Relaxed crystal structures

Nb5Si3H (I4/mcm), relaxed in r2SCAN:
{"group": "I4/mcm", "cell": {"a": 6.606, "c": 11.949}, "sites": [["Nb", "4c", 0, 0, 0], ["Nb", "16l", 0.1669, 0.6669, 0.147], ["Si", "4a", 0, 0, 0.25], ["Si", "8h", 0.372, 0.872, 0], ["H", "4b", 0, 0.5, 0.25]]}

Nb6Sb2H (P-4m2), relaxed in r2SCAN:
{"group": "P-4m2", "cell": {"a": 5.306, "c": 5.326}, "sites": [["Nb", "1a", 0, 0, 0], ["Nb", "1d", 0, 0, 0.5], ["Nb", "4k", 0.2471, 0.5, 0.2586], ["Sb", "2g", 0, 0.5, 0.7519], ["H", "1b", 0.5, 0.5, 0]]}

Nb6Ga4H (Pm), relaxed in r2SCAN:
{"group": "Pm", "cell": {"a": 6.891, "b": 3.55, "c": 6.907, "beta": 90.08}, "sites": [["Nb", "1a", 0, 0, 0], ["Nb", "1a", 0.1468, 0, 0.4968], ["Nb", "1a", 0.494, 0, 0.8508], ["Nb", "1a", 0.6447, 0, 0.3453], ["Nb", "1b", 0.3237, 0.5, 0.1727], ["Nb", "1b", 0.8215, 0.5, 0.6743], ["Ga", "1b", 0.1954, 0.5, 0.7988], ["Ga", "1b", 0.4479, 0.5, 0.5471], ["Ga", "1b", 0.6964, 0.5, 0.0455], ["Ga", "1b", 0.9506, 0.5, 0.2938], ["H", "1a", 0.8553, 0, 0.5601]]}

Nb6Si4H (Pm), relaxed in r2SCAN:
{"group": "Pm", "cell": {"a": 6.737, "b": 3.533, "c": 6.747, "beta": 90.11}, "sites": [["Nb", "1a", 0, 0, 0], ["Nb", "1a", 0.1588, 0, 0.4925], ["Nb", "1a", 0.4929, 0, 0.8417], ["Nb", "1a", 0.6548, 0, 0.3339], ["Nb", "1b", 0.3297, 0.5, 0.1669], ["Nb", "1b", 0.8273, 0.5, 0.667], ["Si", "1b", 0.1988, 0.5, 0.7943], ["Si", "1b", 0.456, 0.5, 0.5394], ["Si", "1b", 0.6999, 0.5, 0.0366], ["Si", "1b", 0.9578, 0.5, 0.2885], ["H", "1a", 0.8619, 0, 0.5637]]}

Nb3GaGe (Pmc21), relaxed in r2SCAN:
{"group": "Pmc2_1", "cell": {"a": 3.537, "b": 6.89, "c": 6.856}, "sites": [["Nb", "2a", 0, 0.7514, 0], ["Nb", "2b", 0.5, 0.418, 0.1755], ["Nb", "2b", 0.5, 0.0772, 0.8232], ["Ga", "2a", 0, 0.6193, 0.3715], ["Ge", "2a", 0, 0.8772, 0.6261]]}

Nb3SbH (P42/mmc), relaxed in r2SCAN:
{"group": "P4_2/mmc", "cell": {"a": 5.338, "c": 5.364}, "sites": [["Nb", "2e", 0, 0, 0.25], ["Nb", "4k", 0.2434, 0.5, 0.5], ["Sb", "2c", 0, 0.5, 0], ["H", "2f", 0.5, 0.5, 0.25]]}

Nb12Sb4H (P-4m2), relaxed in r2SCAN:
{"group": "P-4m2", "cell": {"a": 5.292, "c": 10.611}, "sites": [["Nb", "1a", 0, 0, 0], ["Nb", "1d", 0, 0, 0.5], ["Nb", "2e", 0, 0, 0.2508], ["Nb", "4k", 0.2467, 0.5, 0.1298], ["Nb", "4k", 0.2505, 0.5, 0.6249], ["Sb", "2g", 0, 0.5, 0.3774], ["Sb", "2g", 0, 0.5, 0.8736], ["H", "1b", 0.5, 0.5, 0]]}

Nb10Mo2Sb4H (P-4m2), relaxed in r2SCAN:
{"group": "P-4m2", "cell": {"a": 5.258, "c": 10.532}, "sites": [["Mo", "1a", 0, 0, 0], ["Mo", "1d", 0, 0, 0.5], ["Nb", "2e", 0, 0, 0.2509], ["Nb", "4k", 0.2461, 0.5, 0.1297], ["Nb", "4k", 0.2499, 0.5, 0.6247], ["Sb", "2g", 0, 0.5, 0.3779], ["Sb", "2g", 0, 0.5, 0.874], ["H", "1b", 0.5, 0.5, 0]]}

Nb11MoSb4 (P-4m2), relaxed in r2SCAN:
{"group": "P-4m2", "cell": {"a": 5.26, "c": 10.528}, "sites": [["Mo", "1a", 0, 0, 0], ["Nb", "1d", 0, 0, 0.5], ["Nb", "2e", 0, 0, 0.2469], ["Nb", "4k", 0.2499, 0.5, 0.1238], ["Nb", "4k", 0.2497, 0.5, 0.6259], ["Sb", "2g", 0, 0.5, 0.3749], ["Sb", "2g", 0, 0.5, 0.8751]]}

Nb5MoSb2 (P42/mcm), relaxed in r2SCAN:
{"group": "P4_2/mcm", "cell": {"a": 7.414, "c": 5.243}, "sites": [["Mo", "2b", 0, 0, 0.25], ["Nb", "2d", 0.5, 0.5, 0.25], ["Nb", "8n", 0.3739, 0.8754, 0], ["Sb", "4i", 0.2488, 0.2488, 0]]}

Nb5MoSb2 (I4/mcm), relaxed in r2SCAN:
{"group": "I4/mcm", "cell": {"a": 10.751, "c": 5.186}, "sites": [["Nb", "4b", 0, 0.5, 0.25], ["Nb", "16k", 0.0747, 0.2205, 0], ["Mo", "4a", 0, 0, 0.25], ["Sb", "8h", 0.1659, 0.6659, 0]]}
